Relaxed surfaces of LiCuO2 (P21/c)

Miller indices refer to the conventional cell with roughly a = 12.3 Å, b = 7.7 Å, c = 6.2 Å, beta = 99.2°. A slab's termination, or an adsorbate's site, needn't be the most stable one. Unless it was free, the lattice is the bulk crystal's, which may come from another functional.

A (12-1) slab (64 Cu, 64 Li and 128 O atoms), relaxed in r2SCAN+U with the first 112 atoms held:
256
Lattice="12.8187 0 0 4.1711 14.0974 0 0 0 28.5526" pbc="T T F"
Li 11.081 3.581 11.424
O 13.096 3.985 11.509
O 3.776 0.109 11.641
O 12.171 7.166 11.647
Li 6.951 10.91 11.607
Cu 4.856 3.956 11.682
Cu 13.976 7.565 11.841
O 5.9 7.738 11.772
O 14.848 11.096 11.802
Li 11.828 0.577 11.866
Li 5.629 0.896 12.011
O 6.516 4.68 12.036
Cu 7.715 7.954 12.025
O 8.929 11.263 11.988
O 2.89 8.037 12.235
Li 2.086 4.942 12.346
Li 8.495 4.942 12.346
O 9.522 8.168 12.283
Cu 4.171 11.99 12.346
Cu 10.58 11.99 12.346
O 7.467 1.715 12.409
O 1.281 1.846 12.457
Cu 9.274 1.929 12.667
O 10.474 5.203 12.657
Li 11.361 8.987 12.681
O 12.232 12.718 12.705
Li 5.162 9.306 12.826
O 11.089 2.145 12.92
Cu 3.014 2.318 12.851
O 6.313 12.885 12.89
O 4.819 2.717 13.046
Cu 12.134 5.927 13.01
O 13.214 9.774 13.051
Li 14.21 13.07 13.085
O 3.893 5.898 13.183
Li 5.908 6.302 13.268
Cu 15.019 10.112 13.338
Cu 7.984 13.457 13.324
Li 12.871 3.111 13.384
O 13.805 6.554 13.359
O 7.887 6.792 13.438
O 16.225 13.31 13.421
O 6.943 10.118 13.524
Li 6.672 3.372 13.617
Cu 8.758 10.437 13.62
O 3.933 10.663 13.611
O 10.565 10.759 13.712
O 9.644 14.072 13.845
Li 1.043 0.364 13.96
Li 7.452 0.364 13.96
Cu 3.128 7.412 13.96
Cu 9.538 7.412 13.96
O 9.431 0.753 14.074
O 8.51 4.065 14.207
O 2.324 4.162 14.308
Cu 10.317 4.388 14.299
Li 12.403 11.453 14.302
O 12.132 4.706 14.395
O 2.851 1.515 14.498
O 11.189 8.033 14.481
Li 6.205 11.714 14.535
Cu 11.091 1.367 14.595
Cu 4.057 4.713 14.581
O 5.27 8.27 14.56
Li 13.167 8.523 14.651
O 15.182 8.927 14.736
Li 4.866 1.754 14.834
O 5.861 5.051 14.868
Cu 6.941 8.898 14.909
O 14.257 12.108 14.873
O 12.762 1.94 15.029
O 7.986 12.679 14.999
Li 13.913 5.519 15.093
Cu 16.061 12.507 15.068
O 6.844 2.107 15.214
Li 7.715 5.837 15.238
O 8.602 9.622 15.262
Cu 9.801 12.895 15.252
O 4.976 12.979 15.462
O 11.608 13.11 15.51
Cu 2.086 2.834 15.573
Cu 8.495 2.834 15.573
O 9.553 6.656 15.636
Li 4.171 9.883 15.573
Li 10.58 9.883 15.573
O 3.366 6.787 15.684
O 10.146 3.562 15.931
Cu 11.36 6.871 15.894
O 12.559 10.144 15.884
Li 13.446 13.929 15.908
Li 3.076 0.15 16.053
O 4.228 3.729 16.117
O 13.175 7.087 16.147
Cu 5.099 7.259 16.078
Cu 14.22 10.868 16.237
O 11.128 0.618 16.278
Li 12.124 3.914 16.312
O 6.904 7.658 16.272
O 5.979 10.839 16.41
Li 7.994 11.243 16.495
Cu 12.933 0.956 16.565
O 1.32 4.154 16.648
Cu 5.898 4.301 16.551
Li 14.956 8.052 16.611
O 15.89 11.496 16.586
O 9.972 11.733 16.665
O 4.858 0.962 16.751
Cu 6.673 1.281 16.847
O 1.847 1.507 16.838
Li 8.757 8.313 16.844
O 8.48 1.603 16.939
O 7.559 4.916 17.072
O 2.686 0.611 7.31
Cu 4.311 1.245 7.698
O 6.003 1.891 7.758
O 15.194 8.713 7.931
Li 7.952 2.015 8.149
Li 1.999 2.132 8.188
O 5.224 12.729 8.17
O 3.784 3.002 8.299
Cu 4.016 9.278 8.358
Cu 6.956 13.234 8.374
O 8.757 13.662 8.438
O 9.938 2.396 8.545
O 5.796 9.48 8.554
Li 14.383 10.256 8.663
Cu 5.545 3.328 8.799
O 6.915 6.56 8.913
Cu 11.657 2.86 8.966
Li 7.734 10.358 8.978
O 13.464 3.128 9.065
Cu 14.935 7.383 9.133
O 3.372 10.97 9.096
Li 0.331 0.033 9.237
O 7.336 3.484 9.23
O 9.624 10.982 9.228
Li 6.203 0.412 9.297
Cu 8.537 7.189 9.318
O 11.317 4.62 9.423
O 8.213 0.461 9.487
Li 9.276 4.118 9.504
Li 3.119 4.421 9.507
Cu 11.317 11.146 9.544
Cu 5.096 11.545 9.548
O 10.132 7.828 9.565
Cu 9.964 0.933 9.657
O 11.747 1.169 9.674
O 4.179 7.9 9.716
O 13.157 11.331 9.676
O 6.921 11.944 9.718
Cu 12.988 5.142 9.929
O 1.866 1.031 10.003
O 5.015 4.81 10.005
Li 11.911 8.196 9.998
O 1.865 5.837 10.059
Cu 5.891 8.445 10.053
Li 14.934 12.225 10.21
Li 8.812 12.525 10.224
Li 3.797 1.694 10.334
Cu 6.754 5.458 10.342
O 13.984 8.512 10.266
O 5.74 1.872 10.474
O 8.579 5.777 10.486
O 7.613 9.01 10.492
Li 9.564 9.494 10.631
Cu 1.024 2.493 10.759
Cu 7.395 2.537 10.792
Li 3.245 9.651 10.841
O 11.524 9.887 10.86
O 10.606 13.146 10.912
Cu 12.372 13.565 11.046
O 4.422 13.331 11.102
O 14.197 13.829 11.054
Li 10.263 6.673 11.184
O 4.957 10.699 11.242
O 9.119 3.116 11.275
O 3.168 3.367 11.329
Li 4.13 6.845 11.336
Cu 13.19 10.501 11.345
Cu 6.162 13.876 11.363
Li 9.579 5.153 17.095
Li 3.035 5.371 17.11
Cu 11.661 12.272 17.15
O 10.687 8.727 17.212
Cu 5.258 12.361 17.2
O 11.487 5.661 17.279
Li 10.416 2.09 17.387
Cu 12.414 9.256 17.471
O 4.469 9.05 17.561
O 14.224 9.646 17.602
O 13.342 12.828 17.653
Li 15.383 13.109 17.693
Li 4.144 2.513 17.779
Cu 13.126 6.297 17.834
O 4.941 6.461 17.757
Cu 6.202 9.651 17.793
O 7.969 10.093 17.893
O 4.44 13.858 17.943
O 7.34 13.319 17.982
O 12.162 2.934 18.094
Li 6.944 6.974 18.159
Li 3.204 10.233 18.223
Cu 9.031 13.891 18.242
Cu 1.154 3.321 18.26
O 5.856 3.577 18.27
O 14.766 6.912 18.322
Li 9.719 10.858 18.42
O 6.543 0.476 18.512
O 2.918 3.817 18.566
Cu 7.642 3.943 18.599
Li 2.085 0.752 18.745
O 11.647 11.409 18.794
O 8.722 7.662 18.925
Cu 4.149 7.758 18.876
O 5.549 11.748 18.938
Li 8.401 0.96 19.002
O 9.293 4.569 19.015
Li 11.38 4.685 19.044
Li 4.726 5.018 19.027
Cu 10.415 8.202 19.002
O 12.194 8.448 19.103
Cu 13.422 11.752 19.193
O 6.357 8.615 19.304
Cu 7.333 12.01 19.271
O 13.181 5.43 19.45
Li 14.122 8.658 19.393
O 10.281 1.493 19.494
O 9.12 12.534 19.546
Cu 12.125 1.763 19.56
Li 5.943 2.059 19.608
O 3.993 1.767 19.669
O 1.062 2.238 19.741
O 15.135 12.254 19.666
Li 11.158 13.09 19.722
Cu 2.124 5.851 19.823
O 3.082 9.007 19.812
Cu 8.055 9.132 19.815
O 7.848 2.723 19.923
O 3.842 6.376 20.055
Cu 9.612 3.157 20.19
Li 4.325 12.702 20.188
Cu 3.059 3.135 20.257
O 9.834 9.523 20.333
Li 11.806 9.931 20.256
O 12.856 13.649 20.36
Cu 14.605 13.934 20.365
Li 5.553 10.079 20.484
O 13.615 10.429 20.459
O 7.396 10.706 20.598
O 12.14 0.331 20.685
O 11.193 3.701 20.688
Cu 15.445 10.578 20.713
Li 13.11 4.014 20.87
Li 9.133 11.177 20.993
O 2.222 4.505 21.066
O 4.184 11.065 21.238

A (031) slab (80 Cu, 80 Li and 160 O atoms), relaxed in r2SCAN+U with the first 125 atoms held:
320
Lattice="12.2487 0 0 -3.0485 20.0686 0 0 0 27.0794" pbc="T T F"
Cu 1.984 5.981 11.211
Cu 0.459 16.002 11.242
Cu 1.231 0.944 11.296
O 10.21 11.755 11.391
O 9.352 6.767 11.52
O 8.867 1.593 11.581
O 7.827 16.776 11.582
O 4.643 17.16 11.6
O 3.053 7.404 11.695
O 4.215 11.867 11.71
O -1.563 17.628 11.707
O 2.6 2.081 11.83
O 11.747 2.611 11.761
O 6.167 7.051 11.78
O 7.108 12.079 11.814
O 5.493 2.305 11.907
O 1.529 17.349 11.911
O -0.038 7.457 12.037
O 0.842 12.6 11.985
Li 9.916 3.299 12.139
Li 7.658 8.386 12.2
Cu 8.477 13.26 12.246
Li 5.391 13.46 12.248
Cu 6.922 3.406 12.258
Li 4.6 8.554 12.3
Cu 10.724 8.554 12.3
Cu 2.278 13.702 12.342
Li 6.134 18.399 12.252
Li 3.076 18.588 12.3
Cu 9.2 18.588 12.3
Li 0.018 18.777 12.348
Li 3.809 3.648 12.351
Cu 0.723 3.848 12.354
Li 1.542 8.722 12.4
Li -0.716 13.81 12.461
O 8.358 4.508 12.614
O 9.238 9.652 12.563
O 3.707 14.803 12.693
O 4.623 19.828 12.689
O 2.092 5.029 12.785
O 3.033 10.057 12.819
O 9.702 14.497 12.839
O 6.6 15.027 12.77
O 4.985 5.241 12.89
O 6.147 9.704 12.905
O 7.714 19.549 12.893
O 1.373 0.332 13.018
O 0.334 15.515 13.019
O 1.509 20.016 13
O -0.151 10.341 13.08
O 11.239 5.354 13.209
Cu 7.969 16.164 13.303
Cu 8.741 1.106 13.357
Li 9.408 6.106 13.431
Cu 6.414 6.266 13.423
Cu 7.217 11.127 13.389
Li 4.883 16.307 13.443
Cu 5.616 1.371 13.486
Li 11.741 1.371 13.486
Li 3.301 6.503 13.529
Cu 4.092 11.405 13.486
Li 10.216 11.405 13.486
Cu 1.77 16.545 13.549
Li -1.224 16.705 13.541
Cu 2.492 1.636 13.615
Cu 0.967 11.683 13.583
Cu 0.215 6.646 13.669
O 9.194 17.457 13.763
O 8.335 12.47 13.892
O 9.86 2.41 13.954
O 6.675 2.794 13.972
O 7.85 7.296 13.953
O 0.47 3.262 14.079
O 10.731 8.314 14.134
O 2.037 13.107 14.067
O 3.199 17.57 14.082
O 1.584 7.784 14.202
O 5.151 12.754 14.153
O 6.092 17.782 14.187
O 3.561 2.983 14.283
O 4.477 8.008 14.279
O -1.054 13.159 14.409
O -0.174 18.303 14.358
Li 8.9 9.001 14.511
Li 8.166 4.033 14.624
Cu 5.906 9.109 14.63
Li 6.642 14.089 14.572
Cu 7.461 18.962 14.618
Li 4.375 19.162 14.621
Li 5.108 4.222 14.672
Cu 11.233 4.222 14.672
Li 2.05 4.412 14.72
Li 2.793 9.351 14.724
Cu -0.293 9.551 14.726
Li 3.584 14.257 14.672
Cu 9.708 14.257 14.672
Cu 1.262 19.404 14.714
Li 0.526 14.424 14.772
Li -1.732 19.512 14.833
O 8.222 15.354 14.935
O 7.342 10.211 14.987
O 5.74 0.437 15.065
O 8.632 0.661 15.142
O 6.655 5.462 15.061
O 11.734 0.131 15.211
O 1.076 10.731 15.158
O 2.017 15.76 15.192
O 9.747 5.183 15.265
O 3.969 10.944 15.262
O 5.131 15.406 15.277
O 2.366 1.149 15.391
O 3.541 5.65 15.372
O 0.357 6.035 15.39
O -1.168 16.044 15.452
O 10.223 11.056 15.581
Cu 10.002 1.799 15.676
Cu 7.725 6.809 15.73
Li 6.915 1.941 15.815
Li 8.392 11.809 15.803
Cu 5.398 11.969 15.796
Cu 6.2 16.83 15.761
Cu 4.6 7.074 15.858
Li 10.724 7.074 15.858
Cu 3.076 17.108 15.858
Li 9.2 17.108 15.858
O 2.614 1.392 7.362
O 8.313 0.949 7.52
Li 1.136 2.505 7.827
Li 7.062 2.71 7.786
Cu 3.861 2.579 7.871
Cu 9.809 2.112 7.973
O 8.768 3.637 8.025
O 5.347 3.673 8.046
O 11.402 3.036 8.142
O 2.608 4.043 8.08
O 3.944 14.311 8.189
O 4.607 18.615 8.235
O 0.234 9.324 8.302
O -1.412 19.1 8.347
O 3.154 9.007 8.393
Cu 6.13 19.611 8.427
O 10.628 0.57 8.52
O -2.006 14.162 8.527
Cu 3.005 0.169 8.663
Cu 3.967 5.047 8.728
Cu 9.748 5.001 8.747
Li -1.25 10.47 8.652
Cu 5.375 15.06 8.743
Cu 6.904 0.215 8.759
O 4.549 1.171 8.826
Li 6.65 5.083 8.807
Li 1.173 5.305 8.759
Li 2.425 15.358 8.769
Li 0.186 0.152 8.912
Cu 4.38 10.221 8.916
Cu 1.483 10.336 8.867
Li 8.664 15.134 8.908
O 10.758 6.441 9.142
Cu 7.416 10.41 9.062
O 9.155 10.989 9.127
Cu -0.973 15.49 9.069
O 5.82 11.245 9.24
O 6.93 15.913 9.178
O 8.176 6.293 9.298
O -2.446 16.786 9.325
O 5.188 6.207 9.36
O 2.825 11.497 9.407
O -0.459 12.026 9.388
O 0.525 16.474 9.456
O 1.848 6.859 9.601
O 3.292 16.782 9.64
O 0.928 1.832 9.681
O 7.051 1.774 9.659
Cu 9.455 7.667 9.708
Li 0.172 8.034 9.728
Li 3.849 13.107 9.72
Li 7.94 17.492 9.736
Li 6.362 7.737 9.924
Cu 3.235 8.023 9.947
Cu 10.237 12.89 9.893
Cu 4.764 17.798 9.884
Cu -1.345 18.17 9.912
Li 5.479 2.949 9.978
Cu 11.657 2.873 9.953
Li 8.5 2.984 10.038
Li 6.956 12.78 10.024
Li 1.684 18.039 10.014
O 6.404 18.701 10.012
O 8.08 8.925 10.117
Li 0.768 13.23 10.12
Li 2.294 3.28 10.211
O 10.24 3.976 10.28
O 4.81 8.951 10.259
O 5.598 14.144 10.305
O 0.11 19.313 10.261
O 10.741 8.79 10.413
O 3.049 19.655 10.387
O 8.682 13.826 10.501
O 7.048 4.14 10.554
O 3.944 4.378 10.556
O 2.484 14.324 10.613
O 0.891 4.623 10.658
O 1.323 9.881 10.7
O -0.509 14.589 10.667
O 9.199 19.724 10.837
Cu 9.173 10.363 10.857
Li 10.386 0.258 10.989
Li 4.393 0.696 11
Cu 8.207 5.496 11.028
Cu 6.729 15.462 10.975
Cu 7.35 0.705 11.137
Cu 5.059 5.726 11.139
Li -0.209 11.054 11.117
Cu 3.518 15.767 11.147
Li 11.137 5.85 11.152
Li 5.691 10.731 11.198
Cu 2.798 10.85 11.167
Li 9.71 15.828 11.229
Li 2.575 12.128 15.773
Cu 3.864 2.156 15.886
Li 0.82 2.355 16.044
Cu 1.456 7.349 16.019
Cu -0.777 12.346 16.043
Cu -0.141 17.426 16.016
O 11.225 3.086 16.136
O 5.296 3.187 16.211
O 6.871 12.942 16.308
O 7.305 18.181 16.285
O 8.788 8.15 16.366
O 5.692 8.52 16.358
O -0.537 8.906 16.434
O 3.573 13.702 16.427
O 9.648 13.946 16.468
O 4.118 18.453 16.548
O 1.022 18.788 16.45
O 8.109 3.478 16.62
O -1.986 18.855 16.595
O 2.544 8.67 16.712
Li 7.823 14.649 16.727
Li 7.519 9.627 16.839
O 0.315 13.743 16.782
Li 5.863 19.452 16.844
O 1.91 3.898 16.874
Li 2.11 14.786 16.889
Cu 9.544 4.575 16.978
Li 6.429 4.71 16.985
Cu 3.493 4.842 17.028
Li 1.115 10.056 17.018
Cu 4.949 14.747 16.958
Cu 8.793 19.864 16.985
Li -0.379 20.002 16.967
Cu 10.233 9.912 17.064
Cu -1.433 15.218 17.091
Li 2.516 20.027 17.074
O 10.299 0.854 17.276
Li 0.409 5.15 17.282
O 4.892 5.974 17.312
O 6.366 15.884 17.328
Li 4.08 9.852 17.381
O 4.097 1.382 17.527
O 10.79 5.842 17.497
O 7.563 6.396 17.552
O 8.775 10.876 17.577
O -0.296 11.465 17.572
O 2.859 16.545 17.608
O 5.196 11.599 17.681
O 1.242 6.867 17.807
O -0.333 16.657 17.78
O 6.629 1.604 17.978
Li 5.871 7.467 18.04
Li -0.418 7.837 18.029
Cu 1.066 12.546 17.998
O 9.191 16.707 18.025
Cu 8.949 7.495 18.087
O 2.468 11.303 18.056
O 0.619 1.91 18.172
Cu 8.182 2.561 18.247
Li 9.592 12.584 18.242
Cu 6.614 12.724 18.201
Li 1.524 17.926 18.221
Cu 5.179 2.751 18.297
Cu 2.875 7.645 18.274
Cu 3.676 12.642 18.333
Cu 4.207 17.649 18.262
Cu 2.157 2.842 18.398
Li 7.351 17.31 18.421
Li 11.345 3.018 18.456
O 10.201 8.73 18.491
Cu -1.798 17.899 18.476
O 9.478 3.791 18.641
O 3.682 3.854 18.623
O 4.396 8.462 18.671
O 4.866 14.031 18.669
O -1.694 14.467 18.734
O 2.171 13.739 18.814
O 5.443 18.896 18.811
O 9.033 19.403 18.783
O 6.188 4.118 18.939
Li 0.156 14.875 18.874
O 2.605 19.379 18.931
O 8.029 13.495 18.972
Cu 7.222 0.184 19.112
Li 9.954 0.185 19.087
Cu 1.252 0.469 19.145
Li 3.304 15.234 19.144
Cu 8.864 15.173 19.1
Li 7.877 5.085 19.17
O -0.625 19.1 19.17
Li 3.971 0.307 19.309
O -0.061 4.659 19.277
Cu 10.702 5.579 19.306
Li 4.628 5.36 19.375
Li 1.445 5.755 19.544
O 8.515 1.359 19.581
O 3.13 6.516 19.632
O 9.203 6.513 19.605
O 2.478 1.637 19.73
Li 5.803 15.523 19.657
O 4.313 16.656 19.719
O 7.533 16.006 19.829

A (021) slab (64 Cu, 64 Li and 128 O atoms), relaxed in r2SCAN+U with the first 101 atoms held:
256
Lattice="12.2487 0 0 -2.0324 14.5604 0 0 0 27.9339" pbc="T T F"
O 4.578 0.88 11.347
Cu 1.231 4.595 11.337
O 0.865 8.336 11.358
O 8.867 5.19 11.724
O 4.723 12.802 11.704
Cu 8.233 9.062 11.791
O -1.531 12.476 11.797
O 7.616 13.01 11.816
Li 9.182 1.862 11.854
Cu 0 2.04 11.932
Li 6.124 2.04 11.932
Li -1.016 9.32 11.932
Cu 5.108 9.32 11.932
Li 3.066 2.219 12.011
O 2.6 5.631 12.049
O -0.502 6.165 12.067
Cu 1.984 9.579 12.073
O 1.35 13.451 12.141
O 5.493 5.839 12.161
O 7.671 3.2 12.518
O 9.352 10.305 12.507
Cu 8.986 14.046 12.528
Li 9.916 6.781 12.552
O 10.763 2.891 12.674
Cu 6.922 6.868 12.687
Li 5.899 14.164 12.689
Li 3.809 7.092 12.819
O 6.167 10.542 12.81
O 3.053 10.905 12.783
Cu 2.786 14.381 12.831
O 4.557 3.335 12.855
O 1.373 3.712 12.936
Cu 0.723 7.289 12.854
Li -0.208 14.54 12.85
O -0.038 10.9 13.128
O -0.006 0.686 13.192
O 8.358 7.897 13.218
Cu 8.741 4.42 13.397
Li 7.658 11.791 13.441
O 6.248 0.745 13.525
O 2.092 8.383 13.472
Li -0.508 4.66 13.567
Cu 5.616 4.66 13.567
O 4.985 8.576 13.609
Cu -1.524 11.94 13.567
Li 4.6 11.94 13.567
O 9.141 0.937 13.663
Cu 2.492 4.901 13.737
Li 1.542 12.089 13.693
O 2.874 1.423 13.916
O -1.01 8.635 13.943
O 9.238 12.98 14.006
O 9.86 5.609 14.199
Cu 10.51 2.032 14.28
Li 7.423 2.228 14.315
O 6.675 5.985 14.279
Li 9.408 9.341 14.284
Cu 6.414 9.5 14.303
O 3.033 13.339 14.325
Cu 4.311 2.452 14.448
Li 3.301 9.717 14.445
O 6.147 12.976 14.352
O 0.47 6.429 14.461
Li 1.317 2.539 14.582
O 3.561 6.12 14.616
Cu 0.215 9.835 14.607
O -0.151 13.576 14.627
O 5.74 3.481 14.973
O 7.85 10.43 14.993
O 11.734 3.156 15.067
O 8.632 3.689 15.086
Li 8.166 7.102 15.123
Cu 7.217 14.302 15.061
Li 0 0 15.202
Cu 6.124 0 15.202
Cu -1.016 7.28 15.202
Li 5.108 7.28 15.202
Cu 3 0.258 15.343
Li 2.05 7.459 15.28
O 1.584 10.871 15.318
O -1.518 11.405 15.337
O 2.366 4.131 15.411
O 4.477 11.079 15.431
O 10.368 0.984 15.776
Cu 10.002 4.725 15.797
O 6.655 8.44 15.787
Li 8.9 12.021 15.822
O 9.747 8.131 15.943
Li 6.915 4.843 15.958
Cu 5.906 12.108 15.956
O 7.183 1.222 16.079
O 4.069 1.584 16.052
Cu 3.803 5.06 16.101
Li 0.809 5.22 16.12
O 3.541 8.575 16.125
Li 2.793 12.332 16.088
Cu -0.293 12.529 16.124
O 0.357 8.952 16.205
O 0.978 1.58 16.398
O 11.226 5.926 16.461
O 7.342 13.137 16.488
O 4.965 13.051 7.195
O 2.616 5.648 7.539
O -0.998 12.851 7.503
O 8.287 5.144 7.552
O 7.653 2.684 7.904
Cu 6.392 13.703 7.862
Li 3.426 13.997 7.925
Li 7.05 6.831 8.04
O 0.408 10.627 7.964
Li 9.714 13.847 7.969
O 1.633 3.162 8.112
Li 1.174 6.744 8.141
Cu 9.188 3.625 8.214
Cu 9.78 6.197 8.182
Cu 3.886 6.716 8.254
O 3.477 10.358 8.283
Cu 0.066 14.043 8.279
O 10.649 4.617 8.417
O 7.961 14.464 8.418
O 8.758 7.692 8.451
Li 4.77 11.645 8.513
Cu 3.009 4.228 8.61
O -0.933 7.148 8.57
O 5.435 7.624 8.58
Cu -1.034 11.386 8.62
O 0.623 0.728 8.698
Cu 6.918 4.243 8.701
Li 1.933 11.467 8.72
O 3.608 0.396 8.779
Li 0.201 4.206 8.825
O 2.563 8.005 8.811
O 4.562 5.138 8.946
Li 8.097 11.381 8.855
O 6.361 0.691 9.013
Li 11.006 1.386 9.223
O 6.634 12.501 9.237
Cu 9.913 8.842 9.267
Li 0.871 9.335 9.326
Cu 7.844 1.634 9.401
O 9.711 12.219 9.396
Cu 1.71 2.004 9.506
Cu 3.802 9.159 9.524
Li 4.738 1.865 9.578
Li 6.462 8.892 9.578
O 3.495 12.72 9.604
O 0.644 12.844 9.602
O 9.475 2.52 9.667
O 7.072 5.63 9.84
O -1.042 9.969 9.818
O 0.893 5.727 9.889
O 3.16 3.061 10.047
Cu 7.745 13.736 10.118
O 6.131 3.36 10.208
O 8.364 10.055 10.184
Cu -0.636 6.687 10.336
Li 5.461 6.703 10.312
O 5.193 10.156 10.289
Cu 4.557 14.018 10.344
Li 8.506 6.785 10.377
Li -1.555 14.105 10.428
Cu 1.555 14.163 10.446
Li 2.277 7.116 10.594
O -0.002 3.397 10.675
O 1.838 10.729 10.67
O 10.898 0.365 10.921
Li 10.384 3.953 10.922
O 10.189 7.698 10.861
O 7.803 0.71 10.974
Li 4.405 4.374 10.957
Cu 9.537 11.323 10.985
Cu 7.368 4.363 11.131
O 7.082 7.83 11.114
O 4.039 8.087 11.071
Li 6.174 11.666 11.126
O 1.489 1.176 11.181
Cu 3.283 11.765 11.172
Li 0.315 11.856 11.319
Li 8.962 2.245 16.564
O 5.278 5.981 16.565
Cu 7.691 9.669 16.694
Li 10.691 9.903 16.729
Li 2.659 2.679 16.817
Cu 11.742 2.652 16.829
Cu 4.649 9.865 16.809
O 1.058 13.647 16.764
Li 5.537 2.743 16.929
O 3.969 13.793 16.86
O 8.101 6.193 17.009
Cu 1.478 10.122 17.031
O 10.23 3.643 17.245
O 10.157 13.833 17.198
O 1.928 6.652 17.278
Cu 7.441 0.153 17.546
Cu 9.516 7.261 17.535
O 8.76 10.9 17.539
O 5.723 11.196 17.544
Li 4.514 0.229 17.574
O 4.063 4.005 17.601
Li 6.428 7.348 17.568
Cu 3.512 7.525 17.623
Li 8.364 14.529 17.585
O -0.558 11.693 17.75
Cu 1.053 0.507 17.934
Li 0.381 7.774 17.921
O 2.611 11.276 17.907
O 8.869 1.112 18.09
O 6.648 4.043 18.128
O 4.926 8.563 18.083
O 0.593 4.581 18.201
Li 7.329 12.227 18.213
O 10.753 8.443 18.251
O 7.555 8.948 18.42
Li 1.315 12.544 18.352
Cu 8.181 5.04 18.489
Cu 10.119 12.518 18.525
O 11.824 2.171 18.591
Cu 5.169 5.22 18.561
Li 4.285 12.201 18.596
Cu 2.117 5.428 18.652
Li 11.266 5.491 18.698
O 1.222 9.389 18.721
O 2.287 1.65 18.823
O 3.684 6.303 19.044
Cu 1.056 3.066 19.125
O 9.439 6.239 19.059
Li 5.865 9.899 19.082
Cu 8.923 9.966 19.126
Li -0.477 10.29 19.057
O 5.456 13.697 19.127
O 5.385 1.938 19.157
O 8.428 13.375 19.199
Li 9.939 2.518 19.259
Li 3.744 2.934 19.258
Cu 2.88 10.031 19.329
Cu 7.017 2.765 19.428
O 6.183 6.456 19.404
O 2.488 13.969 19.389
O -0.96 14.153 19.543
Cu 2.849 0.031 19.717
O 8.485 3.766 19.747
O 10.162 11.133 19.732
Cu 6.03 0.326 19.819
O -0.096 6.973 19.797
Li 7.86 7.389 19.804
Cu 8.947 0.078 19.871
O 2.32 4.1 19.877
O 4.395 10.765 19.864
Cu 10.673 7.878 19.994
Li 4.621 7.627 20.057
Li 1.398 8.006 20.273
Li 9.529 14.519 20.274
O 7.399 1.296 20.507
O 3.096 8.686 20.474
O 9.181 8.752 20.463
O 10.128 1.098 20.591
